Relaxed structures: Fm-3m LaBi(100) on P42/mnm SnO2(110)

2 cells of LaBi(100) on 2 of SnO2(110), with [010] along [001]; the film is strained by +1.4% and −3.3% in the plane and +0.4% along its normal. The learned potential PET-MAD placed the film on the substrate, for up to three pairs of terminations. DFT then relaxed up to 6 Å on each side of the interface, with the rest of the substrate held and the rest of the film rigid, and the same atoms of each slab alone.

The interface (8 Bi, 8 La, 48 O and 24 Sn atoms), relaxed in r2SCAN+rVV10:
88
Lattice="6.4097 0 0 0 6.7203 0 0 0 44.8" pbc="T T F"
O 3.204 0 6.856
O 6.409 0 6.856
O 1.602 2.111 8.029
O 4.807 2.111 8.029
O 1.602 4.6 8.027
O 4.806 4.6 8.027
Sn 1.602 6.716 8.021
Sn 4.807 6.716 8.021
Sn 3.204 3.356 8.292
Sn 6.409 3.356 8.292
O 0.001 6.716 9.469
O 3.206 6.716 9.469
O -0.001 3.359 10.285
O 3.204 3.359 10.285
Sn 0 6.718 11.515
Sn 3.205 6.718 11.515
O 1.603 1.313 11.562
O 4.807 1.313 11.562
Sn 1.602 3.358 11.605
Sn 4.807 3.358 11.605
O 1.602 5.403 11.563
O 4.807 5.403 11.563
O 0 3.36 12.861
O 3.205 3.36 12.861
O 0 0 13.609
O 3.205 0 13.609
Sn 1.602 0 14.915
Sn 4.807 0 14.915
O 1.602 2.054 14.915
O 4.807 2.054 14.915
Sn 0 3.36 14.915
Sn 3.205 3.36 14.915
O 1.602 4.666 14.915
O 4.807 4.666 14.915
O 0 0 16.222
O 3.205 0 16.222
O 0 3.36 16.97
O 3.205 3.36 16.97
Sn 0 0 18.276
Sn 3.205 0 18.276
O 1.602 1.306 18.276
O 4.807 1.306 18.276
Sn 1.602 3.36 18.276
Sn 4.807 3.36 18.276
O 1.602 5.414 18.276
O 4.807 5.414 18.276
O 0 3.36 19.582
O 3.205 3.36 19.582
O 0 0 20.33
O 3.205 0 20.33
Sn 1.611 0.011 21.648
O 1.605 2.061 21.597
O 4.802 2.054 21.623
Sn 0.001 3.357 21.594
Sn 3.201 3.356 21.605
O 1.606 4.671 21.658
O 4.801 4.662 21.65
Sn 4.799 6.718 21.664
O 0.014 0.04 22.953
O 3.193 0.045 23.008
O 0.014 3.275 23.618
O 3.182 3.273 23.66
O 4.851 5.374 24.69
Sn 1.581 3.241 24.918
Sn 4.821 3.397 24.861
O 1.526 1.251 25.041
Sn 6.38 6.655 25.009
Sn 3.243 0 25.142
O 1.498 5.272 25.147
O 4.883 1.379 25.198
O 0.017 3.33 26.306
O 3.248 3.415 26.332
La 2.178 5.138 27.666
La 5.179 2.435 27.996
Bi 5.433 5.875 28.161
Bi 2.005 1.601 28.738
Bi 2.103 6.605 31.309
La 5.308 6.595 31.35
Bi 5.226 3.213 31.467
La 2.025 3.309 31.492
Bi 2.051 3.308 34.715
Bi 5.256 6.668 34.715
La 5.255 3.31 34.764
La 2.05 6.67 34.764
La 2.053 3.313 37.929
La 5.258 6.673 37.929
Bi 5.259 3.314 38.066
Bi 2.054 6.674 38.066

The strained slab of Fm-3m LaBi(100) alone (8 Bi and 8 La atoms), relaxed in r2SCAN+rVV10:
16
Lattice="6.4097 0 0 0 6.7203 0 0 0 23.04" pbc="T T F"
Bi 1.906 3.308 6.491
Bi 5.111 6.668 6.491
La 5.111 3.308 6.651
La 1.906 6.668 6.651
La 1.905 3.304 9.854
Bi 5.11 3.305 9.895
Bi 1.905 6.665 9.895
La 5.11 6.665 9.854
Bi 1.905 3.296 13.164
La 5.109 3.298 13.213
La 1.905 6.658 13.213
Bi 5.11 6.656 13.164
La 1.907 3.301 16.378
La 5.112 6.661 16.378
Bi 5.113 3.302 16.515
Bi 1.908 6.662 16.515
